Relaxed structures: Fm-3m Al(100) on P-6m2 MoP(10-10)

5 cells of Al(100) on 4 of MoP(10-10), with [031] along [0001]; the film is strained by +2.7% and +1.1% in the plane and −1.8% along its normal. The learned potential PET-MAD placed the film on the substrate, for up to three pairs of terminations. DFT then relaxed up to 6 Å on each side of the interface, with the rest of the substrate held and the rest of the film rigid, and the same atoms of each slab alone.

The interface (Al30Mo20P20), relaxed in r2SCAN+rVV10:
70
Lattice="6.3599 0 0 0 6.4584 0 0 0 38.4" pbc="T T F"
Mo 3.179 3.227 7.367
Mo 6.359 3.227 7.367
Mo 3.179 6.456 7.367
Mo 6.359 6.456 7.367
P 1.589 1.611 8.071
P 4.769 1.611 8.071
P 1.589 4.84 8.071
P 4.769 4.84 8.071
Mo 3.179 1.614 9.975
Mo 6.359 1.614 9.975
Mo 3.179 4.843 9.975
Mo 6.359 4.843 9.975
P 1.587 0.001 10.9
P 4.767 0.001 10.9
P 1.587 3.23 10.9
P 4.767 3.23 10.9
Mo 0 0 12.767
Mo 3.18 0 12.767
Mo 0 3.229 12.767
Mo 3.18 3.229 12.767
P 1.59 1.615 13.699
P 4.77 1.615 13.699
P 1.59 4.844 13.699
P 4.77 4.844 13.699
Mo 0 1.614 15.559
Mo 3.18 1.613 15.559
Mo 0 4.842 15.559
Mo 3.18 4.844 15.559
P 4.771 0.001 16.481
P 1.591 3.229 16.483
P 4.769 3.226 16.481
P 1.589 6.457 16.484
Mo 3.192 0.011 18.317
Mo 6.355 0.015 18.321
Mo 3.185 3.21 18.319
Mo 6.348 3.215 18.317
P 1.589 1.613 19.32
P 1.59 4.842 19.293
P 4.77 4.841 19.317
P 4.77 1.612 19.449
Al 0.276 0.883 21.238
Al 2.905 2.317 21.24
Al 5.481 3.487 21.218
Al 4.056 6.177 21.224
Al 1.59 4.83 21.608
Al 2.23 0.383 23.231
Al 4.771 1.601 23.209
Al 0.948 2.817 23.23
Al 3.572 4.177 23.231
Al 5.968 5.483 23.232
Al 1.59 4.83 25.126
Al 0.309 0.931 25.192
Al 2.87 2.27 25.192
Al 5.43 3.526 25.194
Al 4.11 6.134 25.194
Al 2.226 0.309 27.138
Al 4.77 1.6 27.138
Al 0.954 2.892 27.138
Al 3.498 4.184 27.138
Al 6.042 5.475 27.138
Al 0.316 0.953 29.12
Al 2.86 2.245 29.12
Al 5.404 3.536 29.12
Al 1.588 4.828 29.12
Al 4.132 6.12 29.12
Al 2.224 0.306 31.12
Al 4.768 1.598 31.12
Al 0.952 2.89 31.12
Al 3.496 4.181 31.12
Al 6.04 5.473 31.12

The strained slab of Fm-3m Al(100) alone (Al30), relaxed in r2SCAN+rVV10:
30
Lattice="6.3599 0 0 0 6.4584 0 0 0 23.04" pbc="T T F"
Al 0.322 0.954 6.586
Al 2.865 2.245 6.586
Al 5.409 3.537 6.586
Al 1.593 4.829 6.586
Al 4.137 6.12 6.586
Al 2.23 0.308 8.58
Al 4.774 1.6 8.58
Al 0.958 2.892 8.58
Al 3.502 4.183 8.58
Al 6.046 5.475 8.58
Al 0.322 0.955 10.547
Al 2.866 2.247 10.547
Al 5.41 3.538 10.547
Al 1.594 4.83 10.547
Al 4.138 6.122 10.547
Al 2.23 0.31 12.514
Al 4.774 1.601 12.514
Al 0.958 2.893 12.514
Al 3.502 4.185 12.514
Al 6.046 5.476 12.514
Al 0.321 0.954 14.497
Al 2.865 2.246 14.497
Al 5.409 3.537 14.497
Al 1.593 4.829 14.497
Al 4.136 6.121 14.497
Al 2.228 0.307 16.497
Al 4.772 1.599 16.497
Al 0.957 2.891 16.497
Al 3.5 4.182 16.497
Al 6.044 5.474 16.497
